Relaxed structures from a DFT study of W at the coincidence interface of Mo(110) with Ru(0001)

They can include metastable forms and reference structures, such as a clean host or a free molecule. Learned potentials proposed many of the starting structures, and made any amorphous part.

A periodic cell (Mo89Ru64W), relaxed in r2SCAN with the first 31 atoms held:
154
Lattice="-5.4571 -7.7175 0 11.8238 -2.5725 0 -0.0549 -0.0776 21.9907" pbc="T T T"
Ru -0.762 -8.306 18.39
Ru -5.352 -7.652 18.4
Ru 6.519 -7.525 18.443
Ru 1.784 -7.045 18.424
Ru 4.373 -6.079 18.427
Ru -0.421 -5.485 18.424
Ru 6.842 -4.699 18.4
Ru 9.372 -3.754 18.443
Ru 4.514 -3.25 18.439
Ru -0.374 -2.723 18.427
Ru 2.247 -1.646 18.439
Ru 4.053 -8.742 18.524
Ru -2.884 -6.584 18.488
Ru 9.046 -6.485 18.524
Ru 7.026 -2.016 18.488
Ru 2.083 -4.283 18.559
Mo -3.232 -7.916 20.695
Mo 2.267 -7.928 20.73
Mo 4.991 -7.882 20.741
Mo 7.729 -7.918 20.704
Mo -0.415 -7.815 20.73
Mo 1.317 -5.367 20.724
Mo 6.768 -5.431 20.709
Mo -1.415 -5.324 20.73
Mo 4.039 -5.251 20.724
Mo 9.545 -5.314 20.741
Mo 0.518 -2.761 20.724
Mo 5.887 -2.788 20.695
Mo 11.262 -2.821 20.709
Mo 3.181 -2.73 20.727
Mo 8.598 -2.744 20.704
Mo 1.396 -9.119 0.947
Mo -2.247 -6.543 0.947
Mo 4.13 -1.388 0.95
Mo 4.119 -9.125 0.956
Mo 6.847 -9.127 0.951
Mo 5.94 -6.551 0.963
Mo 0.491 -6.537 0.978
Mo 3.211 -6.537 0.963
Mo 8.665 -6.549 0.956
Mo -0.417 -3.971 0.963
Mo 2.308 -3.964 0.968
Mo 5.037 -3.969 0.95
Mo 7.753 -3.98 0.951
Mo 10.485 -3.976 0.963
Mo 1.396 -1.393 0.951
Mo -3.151 -7.833 3.182
Mo -0.423 -7.828 3.177
Mo 2.306 -7.832 3.18
Mo 5.031 -7.832 3.182
Mo 7.76 -7.836 3.178
Mo -1.335 -5.257 3.18
Mo 1.397 -5.256 3.184
Mo 4.126 -5.256 3.182
Mo 6.849 -5.262 3.173
Mo 9.581 -5.262 3.182
Mo 0.488 -2.682 3.183
Mo 3.218 -2.682 3.179
Mo 5.94 -2.685 3.181
Mo 8.668 -2.69 3.178
Mo 11.397 -2.691 3.173
Mo 1.395 -9.119 5.404
Mo 4.125 -9.119 5.402
Mo 6.852 -9.122 5.405
Mo -2.243 -6.546 5.404
Mo 0.487 -6.544 5.406
Mo 3.215 -6.541 5.412
Mo 5.942 -6.548 5.408
Mo 8.67 -6.546 5.402
Mo -0.418 -3.971 5.413
Mo 2.31 -3.967 5.413
Mo 5.037 -3.973 5.407
Mo 7.759 -3.975 5.405
Mo 10.489 -3.977 5.409
Mo 1.395 -1.397 5.407
Mo 4.127 -1.397 5.415
Mo -3.152 -7.835 7.64
Mo -0.419 -7.828 7.614
Mo 2.313 -7.833 7.628
Mo 5.03 -7.836 7.621
Mo 7.765 -7.84 7.625
Mo -1.336 -5.254 7.629
W 1.402 -5.252 7.631
Mo 4.13 -5.257 7.643
Mo 6.853 -5.271 7.629
Mo 9.579 -5.265 7.619
Mo 0.489 -2.682 7.644
Mo 3.22 -2.679 7.644
Mo 5.944 -2.688 7.641
Mo 8.665 -2.689 7.625
Mo 11.392 -2.693 7.631
Mo 6.848 -9.145 9.84
Mo 0.465 -6.58 9.824
Mo 7.741 -3.988 9.84
Mo 1.419 -9.172 9.864
Mo 4.13 -9.08 9.861
Mo 5.964 -6.65 9.853
Mo -2.297 -6.545 9.864
Mo 3.213 -6.485 9.872
Mo 8.704 -6.525 9.861
Mo -0.367 -3.955 9.869
Mo 2.306 -3.977 9.89
Mo 5.015 -3.992 9.88
Mo 10.39 -3.993 9.854
Mo 1.392 -1.426 9.886
Mo 4.189 -1.308 9.852
Ru 8.077 -7.762 12.028
Ru 1.157 -5.588 12.038
Ru 8.628 -2.362 12.029
Ru 0.815 -8.305 12.143
Ru -3.876 -7.834 12.109
Ru -1.288 -6.816 12.143
Ru 3.645 -4.586 12.138
Ru 6.171 -3.363 12.105
Ru 1.272 -2.911 12.137
Ru 5.665 -8.87 12.154
Ru 3.383 -7.35 12.163
Ru 5.854 -5.998 12.187
Ru 8.382 -5.006 12.156
Ru -1.247 -4.073 12.158
Ru 3.741 -1.925 12.153
Ru -0.797 -1.292 12.189
Ru -0.736 -8.268 14.229
Ru 6.559 -7.542 14.243
Ru 1.796 -7.068 14.229
Ru -2.936 -6.583 14.242
Ru -0.451 -5.478 14.228
Ru 9.338 -3.719 14.244
Ru 7.043 -2.063 14.242
Ru 6.38 -10.259 14.259
Ru 4.068 -8.743 14.285
Ru 9.038 -6.469 14.284
Ru 4.292 -6 14.258
Ru 6.837 -4.795 14.257
Ru 2.048 -4.331 14.268
Ru 4.545 -3.273 14.252
Ru -0.274 -2.77 14.258
Ru 2.208 -1.622 14.253
Ru 5.647 -8.837 16.342
Ru 0.87 -8.359 16.329
Ru -3.829 -7.879 16.304
Ru 8.139 -7.754 16.32
Ru -1.358 -6.783 16.329
Ru 5.914 -6.089 16.34
Ru 1.142 -5.61 16.293
Ru 8.423 -5.013 16.343
Ru 3.624 -4.56 16.338
Ru -1.181 -4.072 16.349
Ru 10.923 -3.843 16.34
Ru 6.118 -3.338 16.301
Ru 1.306 -2.921 16.337
Ru 8.612 -2.301 16.321
Ru 3.807 -1.841 16.308
Ru 3.367 -7.287 16.35

A periodic cell (Mo89Ru64W), relaxed in r2SCAN with the first 31 atoms held:
154
Lattice="-5.4571 -7.7175 0 11.8238 -2.5725 0 -0.0549 -0.0776 21.9907" pbc="T T T"
Ru -0.762 -8.306 18.39
Ru -5.352 -7.652 18.4
Ru 6.519 -7.525 18.443
Ru 1.784 -7.045 18.424
Ru 4.373 -6.079 18.427
Ru -0.421 -5.485 18.424
Ru 6.842 -4.699 18.4
Ru 9.372 -3.754 18.443
Ru 4.514 -3.25 18.439
Ru -0.374 -2.723 18.427
Ru 2.247 -1.646 18.439
Ru 4.053 -8.742 18.524
Ru -2.884 -6.584 18.488
Ru 9.046 -6.485 18.524
Ru 7.026 -2.016 18.488
Ru 2.083 -4.283 18.559
Mo -3.232 -7.916 20.695
Mo 2.267 -7.928 20.73
Mo 4.991 -7.882 20.741
Mo 7.729 -7.918 20.704
Mo -0.415 -7.815 20.73
Mo 1.317 -5.367 20.724
Mo 6.768 -5.431 20.709
Mo -1.415 -5.324 20.73
Mo 4.039 -5.251 20.724
Mo 9.545 -5.314 20.741
Mo 0.518 -2.761 20.724
Mo 5.887 -2.788 20.695
Mo 11.262 -2.821 20.709
Mo 3.181 -2.73 20.727
Mo 8.598 -2.744 20.704
Mo 1.397 -9.118 0.947
Mo -2.246 -6.543 0.947
Mo 4.12 -9.124 0.956
Mo 6.848 -9.126 0.951
Mo 5.941 -6.55 0.963
Mo 0.492 -6.536 0.978
Mo 3.212 -6.536 0.963
Mo 8.666 -6.549 0.956
Mo -0.416 -3.97 0.962
Mo 2.309 -3.963 0.969
Mo 5.038 -3.968 0.95
Mo 7.754 -3.979 0.95
Mo 10.486 -3.976 0.963
Mo 1.397 -1.392 0.951
Mo 4.131 -1.388 0.95
Mo -3.149 -7.831 3.182
Mo -0.42 -7.826 3.178
Mo 2.308 -7.831 3.18
Mo 5.033 -7.831 3.181
Mo 7.762 -7.834 3.178
Mo -1.333 -5.256 3.18
Mo 1.4 -5.254 3.186
Mo 4.128 -5.254 3.182
Mo 6.851 -5.261 3.174
Mo 9.583 -5.26 3.18
Mo 0.49 -2.68 3.183
Mo 3.219 -2.68 3.18
Mo 5.943 -2.684 3.181
Mo 8.67 -2.688 3.179
Mo 11.399 -2.689 3.173
Mo 1.399 -9.116 5.404
Mo 4.128 -9.117 5.402
Mo 6.855 -9.12 5.404
Mo -2.239 -6.543 5.404
Mo 0.491 -6.54 5.407
Mo 3.22 -6.539 5.412
Mo 5.944 -6.545 5.408
Mo 8.674 -6.544 5.402
Mo -0.416 -3.968 5.411
Mo 2.312 -3.965 5.415
Mo 5.038 -3.971 5.408
Mo 7.762 -3.972 5.404
Mo 10.492 -3.975 5.409
Mo 1.398 -1.396 5.407
Mo 4.13 -1.394 5.416
Mo -3.148 -7.83 7.641
Mo -0.414 -7.824 7.612
Mo 2.316 -7.827 7.628
Mo 5.036 -7.833 7.622
Mo 7.771 -7.834 7.622
Mo 4.131 -5.253 7.643
Mo 6.856 -5.266 7.628
Mo 9.584 -5.26 7.617
Mo -1.327 -5.25 7.629
Mo 1.408 -5.248 7.631
Mo 0.495 -2.682 7.644
Mo 3.225 -2.675 7.642
Mo 5.947 -2.683 7.64
Mo 8.668 -2.684 7.624
Mo 11.397 -2.691 7.631
W 6.859 -9.14 9.848
Mo 0.472 -6.576 9.823
Mo 7.747 -3.982 9.838
Mo 1.422 -9.166 9.863
Mo 4.132 -9.076 9.859
Mo 5.969 -6.637 9.854
Mo -2.279 -6.538 9.86
Mo 3.223 -6.48 9.873
Mo 8.708 -6.522 9.859
Mo 2.31 -3.976 9.891
Mo 5.019 -3.986 9.878
Mo 10.394 -3.987 9.853
Mo -0.363 -3.945 9.869
Mo 1.401 -1.424 9.882
Mo 4.195 -1.306 9.852
Ru 8.074 -7.763 12.019
Ru 1.153 -5.591 12.038
Ru 8.626 -2.362 12.03
Ru 0.812 -8.306 12.144
Ru -3.881 -7.833 12.107
Ru -1.291 -6.819 12.148
Ru 3.644 -4.587 12.136
Ru 6.171 -3.366 12.105
Ru 1.27 -2.913 12.135
Ru 5.662 -8.872 12.15
Ru 3.376 -7.354 12.165
Ru 5.85 -6.001 12.194
Ru 8.379 -5.008 12.154
Ru -1.249 -4.08 12.159
Ru 3.738 -1.928 12.151
Ru -0.802 -1.297 12.19
Ru -0.738 -8.27 14.23
Ru 6.559 -7.543 14.244
Ru 1.793 -7.069 14.23
Ru -2.938 -6.584 14.242
Ru -0.452 -5.481 14.229
Ru 9.336 -3.72 14.243
Ru 7.042 -2.065 14.242
Ru 6.379 -10.261 14.259
Ru 4.066 -8.743 14.287
Ru 9.037 -6.47 14.283
Ru 4.288 -6.002 14.26
Ru 6.835 -4.796 14.257
Ru 2.046 -4.332 14.268
Ru 4.543 -3.274 14.251
Ru -0.276 -2.772 14.258
Ru 2.206 -1.622 14.252
Ru 5.646 -8.838 16.342
Ru 0.869 -8.36 16.329
Ru -3.83 -7.88 16.303
Ru 8.138 -7.755 16.32
Ru -1.36 -6.784 16.329
Ru 5.913 -6.09 16.341
Ru 1.141 -5.61 16.294
Ru 8.422 -5.014 16.342
Ru 3.623 -4.56 16.338
Ru -1.182 -4.072 16.349
Ru 10.922 -3.844 16.34
Ru 6.117 -3.339 16.301
Ru 1.305 -2.921 16.337
Ru 8.611 -2.302 16.321
Ru 3.805 -1.842 16.308
Ru 3.365 -7.288 16.351

A periodic cell (Mo89Ru64W), relaxed in r2SCAN with the first 31 atoms held:
154
Lattice="-5.4571 -7.7175 0 11.8238 -2.5725 0 -0.0549 -0.0776 21.9907" pbc="T T T"
Ru -0.762 -8.306 18.39
Ru -5.352 -7.652 18.4
Ru 6.519 -7.525 18.443
Ru 1.784 -7.045 18.424
Ru 4.373 -6.079 18.427
Ru -0.421 -5.485 18.424
Ru 6.842 -4.699 18.4
Ru 9.372 -3.754 18.443
Ru 4.514 -3.25 18.439
Ru -0.374 -2.723 18.427
Ru 2.247 -1.646 18.439
Ru 4.053 -8.742 18.524
Ru -2.884 -6.584 18.488
Ru 9.046 -6.485 18.524
Ru 7.026 -2.016 18.488
Ru 2.083 -4.283 18.559
Mo -3.232 -7.916 20.695
Mo 2.267 -7.928 20.73
Mo 4.991 -7.882 20.741
Mo 7.729 -7.918 20.704
Mo -0.415 -7.815 20.73
Mo 1.317 -5.367 20.724
Mo 6.768 -5.431 20.709
Mo -1.415 -5.324 20.73
Mo 4.039 -5.251 20.724
Mo 9.545 -5.314 20.741
Mo 0.518 -2.761 20.724
Mo 5.887 -2.788 20.695
Mo 11.262 -2.821 20.709
Mo 3.181 -2.73 20.727
Mo 8.598 -2.744 20.704
Mo 1.399 -9.115 0.947
Mo -2.245 -6.539 0.946
Mo 5.039 -3.965 0.95
Mo 4.121 -9.121 0.956
Mo 6.85 -9.123 0.951
Mo 0.493 -6.534 0.978
Mo 3.213 -6.533 0.963
Mo 5.942 -6.547 0.963
Mo 8.667 -6.546 0.956
Mo -0.415 -3.967 0.962
Mo 2.311 -3.96 0.968
Mo 7.756 -3.976 0.951
Mo 10.487 -3.973 0.963
Mo 1.398 -1.389 0.951
Mo 4.133 -1.385 0.95
Mo -3.147 -7.826 3.182
Mo -0.417 -7.82 3.177
Mo 2.311 -7.825 3.18
Mo 5.035 -7.826 3.181
Mo 7.764 -7.828 3.178
Mo -1.331 -5.25 3.18
Mo 6.853 -5.255 3.173
Mo 9.586 -5.255 3.181
Mo 1.402 -5.249 3.185
Mo 4.131 -5.249 3.182
Mo 0.492 -2.675 3.183
Mo 3.222 -2.675 3.179
Mo 5.945 -2.679 3.181
Mo 8.673 -2.683 3.178
Mo 11.401 -2.684 3.173
Mo 1.403 -9.108 5.404
Mo 4.132 -9.109 5.402
Mo 6.859 -9.112 5.405
Mo -2.235 -6.535 5.404
Mo 0.495 -6.532 5.406
Mo 3.223 -6.531 5.411
Mo 5.948 -6.537 5.408
Mo 8.677 -6.536 5.402
Mo -0.412 -3.96 5.411
Mo 2.316 -3.957 5.415
Mo 5.042 -3.963 5.407
Mo 7.765 -3.964 5.404
Mo 10.497 -3.967 5.409
Mo 1.401 -1.388 5.406
Mo 4.134 -1.387 5.412
Mo -3.141 -7.822 7.638
Mo -0.409 -7.812 7.609
Mo 2.324 -7.816 7.628
Mo 5.039 -7.822 7.62
Mo 7.775 -7.826 7.623
Mo 6.86 -5.257 7.629
Mo 9.588 -5.251 7.618
Mo -1.324 -5.238 7.63
Mo 1.412 -5.237 7.631
Mo 4.136 -5.244 7.644
Mo 0.499 -2.671 7.646
Mo 3.23 -2.665 7.638
Mo 5.952 -2.673 7.639
Mo 8.675 -2.675 7.623
Mo 11.402 -2.681 7.631
Mo 6.86 -9.13 9.837
Mo 0.475 -6.565 9.824
Mo 7.751 -3.972 9.837
W 4.199 -1.293 9.848
Mo 1.434 -9.152 9.861
Mo 4.14 -9.067 9.86
Mo 5.978 -6.636 9.852
Mo -2.284 -6.523 9.861
Mo 3.235 -6.467 9.873
Mo 8.714 -6.509 9.86
Mo 2.317 -3.961 9.894
Mo 5.02 -3.964 9.882
Mo 10.398 -3.973 9.854
Mo -0.358 -3.93 9.869
Mo 1.415 -1.412 9.887
Ru 8.073 -7.762 12.025
Ru 1.152 -5.594 12.039
Ru 8.63 -2.366 12.025
Ru 0.805 -8.314 12.142
Ru -3.888 -7.831 12.112
Ru -1.293 -6.828 12.142
Ru 3.64 -4.595 12.139
Ru 6.178 -3.372 12.108
Ru 1.265 -2.918 12.138
Ru 5.664 -8.878 12.152
Ru 3.368 -7.358 12.162
Ru 5.847 -6.007 12.19
Ru 8.375 -5.01 12.154
Ru -1.25 -4.09 12.157
Ru 3.732 -1.94 12.151
Ru -0.803 -1.302 12.192
Ru -0.741 -8.275 14.232
Ru 6.556 -7.547 14.243
Ru 1.789 -7.074 14.228
Ru -2.939 -6.587 14.242
Ru -0.454 -5.486 14.228
Ru 9.335 -3.724 14.244
Ru 7.041 -2.067 14.242
Ru 6.377 -10.264 14.259
Ru 4.066 -8.746 14.284
Ru 9.036 -6.472 14.282
Ru 4.287 -6.007 14.259
Ru 6.834 -4.8 14.257
Ru 2.045 -4.335 14.268
Ru 4.545 -3.28 14.253
Ru -0.278 -2.778 14.259
Ru 2.201 -1.624 14.253
Ru 5.645 -8.84 16.342
Ru 0.868 -8.362 16.33
Ru -3.831 -7.881 16.304
Ru 8.137 -7.757 16.319
Ru -1.36 -6.787 16.329
Ru 5.912 -6.092 16.341
Ru 1.14 -5.613 16.293
Ru 8.421 -5.016 16.342
Ru 3.623 -4.563 16.338
Ru -1.183 -4.075 16.35
Ru 10.921 -3.846 16.341
Ru 6.118 -3.341 16.302
Ru 1.304 -2.923 16.338
Ru 8.611 -2.304 16.32
Ru 3.804 -1.845 16.308
Ru 3.364 -7.291 16.35

A periodic cell (Mo89Ru64W), relaxed in r2SCAN with the first 31 atoms held:
154
Lattice="-5.4571 -7.7175 0 11.8238 -2.5725 0 -0.0549 -0.0776 21.9907" pbc="T T T"
Ru -0.762 -8.306 18.39
Ru -5.352 -7.652 18.4
Ru 6.519 -7.525 18.443
Ru 1.784 -7.045 18.424
Ru 4.373 -6.079 18.427
Ru -0.421 -5.485 18.424
Ru 6.842 -4.699 18.4
Ru 9.372 -3.754 18.443
Ru 4.514 -3.25 18.439
Ru -0.374 -2.723 18.427
Ru 2.247 -1.646 18.439
Ru 4.053 -8.742 18.524
Ru -2.884 -6.584 18.488
Ru 9.046 -6.485 18.524
Ru 7.026 -2.016 18.488
Ru 2.083 -4.283 18.559
Mo -3.232 -7.916 20.695
Mo 2.267 -7.928 20.73
Mo 4.991 -7.882 20.741
Mo 7.729 -7.918 20.704
Mo -0.415 -7.815 20.73
Mo 1.317 -5.367 20.724
Mo 6.768 -5.431 20.709
Mo -1.415 -5.324 20.73
Mo 4.039 -5.251 20.724
Mo 9.545 -5.314 20.741
Mo 0.518 -2.761 20.724
Mo 5.887 -2.788 20.695
Mo 11.262 -2.821 20.709
Mo 3.181 -2.73 20.727
Mo 8.598 -2.744 20.704
Mo 1.396 -9.118 0.947
Mo -2.247 -6.543 0.947
Mo 4.119 -9.124 0.956
Mo 6.848 -9.126 0.951
Mo 5.94 -6.55 0.963
Mo 0.491 -6.537 0.978
Mo 3.211 -6.537 0.963
Mo 8.665 -6.549 0.956
Mo -0.417 -3.971 0.963
Mo 2.308 -3.964 0.969
Mo 5.037 -3.968 0.95
Mo 7.754 -3.979 0.951
Mo 10.485 -3.976 0.963
Mo 1.396 -1.392 0.952
Mo 4.13 -1.388 0.95
Mo -3.15 -7.832 3.182
Mo -0.422 -7.827 3.179
Mo 2.306 -7.832 3.18
Mo 5.031 -7.832 3.181
Mo 7.76 -7.835 3.179
Mo -1.335 -5.257 3.179
Mo 1.397 -5.255 3.186
Mo 4.127 -5.255 3.182
Mo 6.849 -5.261 3.173
Mo 9.581 -5.261 3.182
Mo 0.488 -2.681 3.183
Mo 3.218 -2.681 3.18
Mo 5.941 -2.685 3.182
Mo 8.668 -2.689 3.178
Mo 11.397 -2.69 3.173
Mo 1.396 -9.117 5.405
Mo 4.125 -9.118 5.402
Mo 6.853 -9.121 5.405
Mo -2.242 -6.544 5.405
Mo 0.488 -6.542 5.407
Mo 3.217 -6.54 5.411
Mo 5.942 -6.547 5.408
Mo 8.672 -6.545 5.401
Mo -0.418 -3.97 5.412
Mo 2.31 -3.967 5.414
Mo 5.035 -3.971 5.409
Mo 7.759 -3.973 5.404
Mo 10.49 -3.976 5.409
Mo 1.395 -1.398 5.406
Mo 4.127 -1.396 5.416
Mo -3.151 -7.833 7.639
Mo -0.418 -7.825 7.614
Mo 2.313 -7.829 7.629
Mo 5.031 -7.834 7.619
Mo 7.767 -7.837 7.624
Mo -1.333 -5.252 7.63
Mo 1.404 -5.251 7.631
Mo 4.128 -5.256 7.642
Mo 6.853 -5.269 7.628
Mo 9.579 -5.264 7.617
Mo 0.49 -2.684 7.643
Mo 3.22 -2.676 7.644
Mo 5.944 -2.686 7.64
Mo 8.666 -2.686 7.625
Mo 11.395 -2.693 7.632
Mo 6.848 -9.14 9.839
Mo 0.466 -6.579 9.823
Mo 7.741 -3.984 9.839
Mo 1.421 -9.167 9.863
Mo 4.13 -9.077 9.861
Mo 5.966 -6.646 9.851
Mo -2.296 -6.544 9.866
Mo 3.221 -6.484 9.872
Mo 8.706 -6.521 9.861
Mo 2.31 -3.979 9.888
Mo 5.018 -3.99 9.879
Mo 10.394 -3.987 9.85
Mo -0.366 -3.948 9.871
W 1.393 -1.425 9.892
Mo 4.188 -1.309 9.852
Ru 8.076 -7.761 12.027
Ru 1.155 -5.591 12.037
Ru 8.627 -2.363 12.027
Ru 0.814 -8.306 12.143
Ru -3.878 -7.833 12.107
Ru -1.287 -6.815 12.144
Ru 3.643 -4.587 12.137
Ru 6.171 -3.364 12.105
Ru 1.27 -2.912 12.132
Ru 5.664 -8.87 12.155
Ru 3.377 -7.352 12.166
Ru 5.853 -6 12.187
Ru 8.38 -5.007 12.154
Ru -1.249 -4.08 12.161
Ru 3.738 -1.929 12.152
Ru -0.799 -1.293 12.186
Ru -0.738 -8.269 14.229
Ru 6.559 -7.542 14.244
Ru 1.794 -7.069 14.23
Ru -2.936 -6.582 14.244
Ru -0.451 -5.48 14.229
Ru 9.338 -3.72 14.242
Ru 7.042 -2.064 14.242
Ru 6.378 -10.26 14.259
Ru 4.067 -8.743 14.285
Ru 9.037 -6.469 14.284
Ru 4.291 -6.001 14.258
Ru 6.836 -4.796 14.256
Ru 2.047 -4.333 14.268
Ru 4.544 -3.273 14.251
Ru -0.276 -2.771 14.258
Ru 2.207 -1.623 14.252
Ru 5.647 -8.838 16.342
Ru 0.869 -8.36 16.329
Ru -3.83 -7.88 16.303
Ru 8.138 -7.754 16.32
Ru -1.358 -6.784 16.329
Ru 5.913 -6.089 16.34
Ru 1.142 -5.611 16.294
Ru 8.422 -5.013 16.342
Ru 3.624 -4.56 16.337
Ru -1.181 -4.071 16.349
Ru 10.923 -3.844 16.34
Ru 6.118 -3.339 16.301
Ru 1.305 -2.921 16.337
Ru 8.612 -2.302 16.32
Ru 3.806 -1.842 16.308
Ru 3.366 -7.288 16.35

A periodic cell (Mo89Ru64W), relaxed in r2SCAN with the first 31 atoms held:
154
Lattice="-5.4571 -7.7175 0 11.8238 -2.5725 0 -0.0549 -0.0776 21.9907" pbc="T T T"
Ru -0.762 -8.306 18.39
Ru -5.352 -7.652 18.4
Ru 6.519 -7.525 18.443
Ru 1.784 -7.045 18.424
Ru 4.373 -6.079 18.427
Ru -0.421 -5.485 18.424
Ru 6.842 -4.699 18.4
Ru 9.372 -3.754 18.443
Ru 4.514 -3.25 18.439
Ru -0.374 -2.723 18.427
Ru 2.247 -1.646 18.439
Ru 4.053 -8.742 18.524
Ru -2.884 -6.584 18.488
Ru 9.046 -6.485 18.524
Ru 7.026 -2.016 18.488
Ru 2.083 -4.283 18.559
Mo -3.232 -7.916 20.695
Mo 2.267 -7.928 20.73
Mo 4.991 -7.882 20.741
Mo 7.729 -7.918 20.704
Mo -0.415 -7.815 20.73
Mo 1.317 -5.367 20.724
Mo 6.768 -5.431 20.709
Mo -1.415 -5.324 20.73
Mo 4.039 -5.251 20.724
Mo 9.545 -5.314 20.741
Mo 0.518 -2.761 20.724
Mo 5.887 -2.788 20.695
Mo 11.262 -2.821 20.709
Mo 3.181 -2.73 20.727
Mo 8.598 -2.744 20.704
Mo 1.397 -9.117 0.947
Mo -2.246 -6.542 0.947
Mo 4.12 -9.123 0.956
Mo 6.849 -9.125 0.951
Mo 0.492 -6.536 0.978
Mo 3.212 -6.535 0.963
Mo 5.941 -6.549 0.963
Mo 8.666 -6.548 0.956
Mo -0.416 -3.97 0.962
Mo 2.309 -3.962 0.969
Mo 5.038 -3.967 0.95
Mo 7.754 -3.978 0.951
Mo 10.486 -3.975 0.963
Mo 1.397 -1.391 0.951
Mo 4.131 -1.387 0.95
Mo -3.149 -7.83 3.183
Mo -0.42 -7.825 3.178
Mo 2.308 -7.829 3.18
Mo 5.033 -7.829 3.182
Mo 7.762 -7.832 3.178
Mo -1.333 -5.254 3.18
Mo 1.399 -5.253 3.186
Mo 4.129 -5.253 3.182
Mo 6.851 -5.259 3.173
Mo 9.583 -5.258 3.181
Mo 0.49 -2.679 3.183
Mo 3.22 -2.679 3.18
Mo 5.943 -2.682 3.182
Mo 8.67 -2.686 3.178
Mo 11.399 -2.688 3.173
Mo 1.399 -9.113 5.405
Mo 4.128 -9.114 5.401
Mo 6.855 -9.118 5.405
Mo -2.239 -6.542 5.404
Mo 0.49 -6.538 5.408
Mo 3.22 -6.537 5.411
Mo 5.944 -6.544 5.409
Mo 8.674 -6.542 5.4
Mo -0.415 -3.966 5.411
Mo 2.313 -3.964 5.415
Mo 5.039 -3.969 5.409
Mo 7.762 -3.97 5.404
Mo 10.493 -3.972 5.409
Mo 1.398 -1.394 5.407
Mo 4.13 -1.393 5.415
Mo -3.147 -7.831 7.64
Mo -0.415 -7.822 7.613
Mo 2.317 -7.824 7.629
Mo 5.034 -7.829 7.62
Mo 7.771 -7.835 7.623
Mo 4.132 -5.251 7.644
Mo 6.859 -5.266 7.63
Mo 9.584 -5.258 7.616
Mo -1.331 -5.247 7.632
Mo 1.408 -5.246 7.631
Mo 0.496 -2.678 7.644
Mo 3.226 -2.673 7.643
Mo 5.947 -2.681 7.639
Mo 8.67 -2.68 7.624
Mo 11.397 -2.688 7.63
Mo 6.857 -9.136 9.839
Mo 0.471 -6.575 9.823
Mo 7.746 -3.974 9.834
Mo 1.424 -9.16 9.863
Mo 4.135 -9.073 9.862
Mo 5.975 -6.641 9.854
Mo -2.287 -6.54 9.864
Mo 3.224 -6.478 9.873
W 8.712 -6.518 9.868
Mo 2.312 -3.971 9.891
Mo 5.018 -3.984 9.879
Mo 10.395 -3.983 9.856
Mo -0.362 -3.945 9.865
Mo 1.398 -1.421 9.884
Mo 4.194 -1.305 9.852
Ru 8.071 -7.762 12.022
Ru 1.154 -5.59 12.037
Ru 8.627 -2.362 12.028
Ru 0.812 -8.308 12.145
Ru -3.879 -7.835 12.109
Ru -1.29 -6.821 12.147
Ru 3.641 -4.586 12.137
Ru 6.173 -3.366 12.104
Ru 1.27 -2.912 12.135
Ru 5.663 -8.873 12.152
Ru 3.375 -7.353 12.165
Ru 5.844 -6.001 12.192
Ru 8.378 -5.007 12.15
Ru -1.25 -4.08 12.155
Ru 3.738 -1.927 12.152
Ru -0.8 -1.293 12.191
Ru -0.738 -8.27 14.231
Ru 6.556 -7.542 14.245
Ru 1.792 -7.07 14.23
Ru -2.938 -6.585 14.243
Ru -0.454 -5.481 14.228
Ru 9.336 -3.721 14.244
Ru 7.042 -2.065 14.242
Ru 6.379 -10.26 14.259
Ru 4.066 -8.744 14.285
Ru 9.037 -6.47 14.282
Ru 4.288 -6.001 14.259
Ru 6.834 -4.798 14.256
Ru 2.045 -4.332 14.268
Ru 4.543 -3.274 14.252
Ru -0.276 -2.773 14.258
Ru 2.206 -1.623 14.252
Ru 5.646 -8.838 16.343
Ru 0.869 -8.361 16.329
Ru -3.83 -7.88 16.304
Ru 8.138 -7.755 16.319
Ru -1.359 -6.784 16.329
Ru 5.912 -6.089 16.341
Ru 1.14 -5.611 16.293
Ru 8.422 -5.015 16.342
Ru 3.623 -4.56 16.337
Ru -1.182 -4.072 16.349
Ru 10.922 -3.844 16.34
Ru 6.117 -3.339 16.301
Ru 1.304 -2.922 16.337
Ru 8.611 -2.302 16.321
Ru 3.805 -1.842 16.308
Ru 3.365 -7.288 16.35
